Relaxed structures: MoTeSe on HfSSe

In the stack, the two sheets are strained by up to about 3% to share a cell.

The stack (Hf16Mo19S16Se35Te19), relaxed in r2SCAN+rVV10:
105
Lattice="14.8403 0 0 -7.4202 12.8521 0 0 0 23.9322" pbc="T T F"
S -0.001 2.142 7.007
S 3.71 2.143 7.008
S 7.421 2.143 7.008
S 11.13 2.141 7.008
S -1.855 5.355 7.008
S 1.855 5.355 7.008
S 5.565 5.354 7.007
S 9.274 5.356 7.007
S -3.71 8.568 7.008
S 0.001 8.569 7.007
S 3.71 8.568 7.008
S 7.42 8.568 7.008
S -5.565 11.782 7.008
S -1.855 11.78 7.008
S 1.854 11.781 7.008
S 5.566 11.781 7.008
Hf 0 0 8.388
Hf 3.71 0 8.387
Hf 7.42 0.001 8.386
Hf 11.13 0 8.386
Hf -1.855 3.213 8.387
Hf 1.854 3.213 8.386
Hf 5.565 3.213 8.387
Hf 9.276 3.213 8.386
Hf -3.711 6.426 8.387
Hf 0 6.427 8.387
Hf 3.711 6.426 8.386
Hf 7.42 6.426 8.388
Hf -5.565 9.639 8.385
Hf -1.855 9.639 8.387
Hf 1.855 9.639 8.387
Hf 5.565 9.639 8.387
Se 1.854 1.074 9.985
Se 5.567 1.069 9.976
Se 9.275 1.07 9.989
Se 12.985 1.071 9.988
Se 0 4.28 9.984
Se 3.712 4.286 9.987
Se 7.421 4.284 9.988
Se 11.127 4.286 9.979
Se -1.851 7.498 9.983
Se 1.853 7.498 9.987
Se 5.562 7.494 9.981
Se 9.276 7.498 9.987
Se -3.713 10.71 9.986
Se -0.001 10.709 9.988
Se 3.712 10.714 9.979
Se 7.422 10.708 9.985
Se 11.244 0.621 13.462
Se 5.386 1.3 13.477
Se -0.469 1.975 13.463
Se 8.511 2.65 13.463
Se 2.651 3.326 13.465
Se 11.638 4.001 13.474
Se 5.776 4.68 13.462
Se -0.08 5.36 13.468
Se 8.902 6.03 13.463
Se 3.046 6.706 13.465
Se -2.82 7.385 13.47
Se 6.171 8.065 13.471
Se 0.309 8.737 13.461
Se 9.293 9.415 13.462
Se 3.433 10.087 13.473
Se -2.421 10.768 13.466
Se 6.555 11.446 13.468
Se 0.702 12.123 13.464
Se -5.156 12.792 13.466
Mo 0.31 0.17 15.079
Mo 9.292 0.847 15.08
Mo 3.433 1.523 15.08
Mo 12.418 2.198 15.08
Mo 6.559 2.877 15.08
Mo 0.7 3.553 15.079
Mo 9.683 4.228 15.08
Mo 3.825 4.904 15.079
Mo -2.033 5.582 15.081
Mo 6.949 6.257 15.079
Mo 1.092 6.935 15.079
Mo 10.071 7.611 15.08
Mo 4.216 8.286 15.081
Mo -1.642 8.963 15.079
Mo 7.34 9.641 15.08
Mo 1.48 10.316 15.079
Mo -4.375 10.992 15.08
Mo 4.605 11.669 15.08
Mo -1.251 12.346 15.08
Te 11.245 0.621 16.94
Te 5.387 1.297 16.94
Te -0.471 1.974 16.94
Te 8.511 2.65 16.94
Te 2.653 3.327 16.94
Te 11.635 4.003 16.94
Te 5.778 4.68 16.94
Te -0.081 5.356 16.94
Te 8.902 6.032 16.939
Te 3.044 6.709 16.94
Te -2.814 7.385 16.939
Te 6.168 8.061 16.94
Te 0.31 8.738 16.939
Te 9.292 9.415 16.94
Te 3.434 10.091 16.939
Te -2.424 10.767 16.94
Te 6.559 11.444 16.94
Te 0.7 12.12 16.94
Te -5.157 12.797 16.94
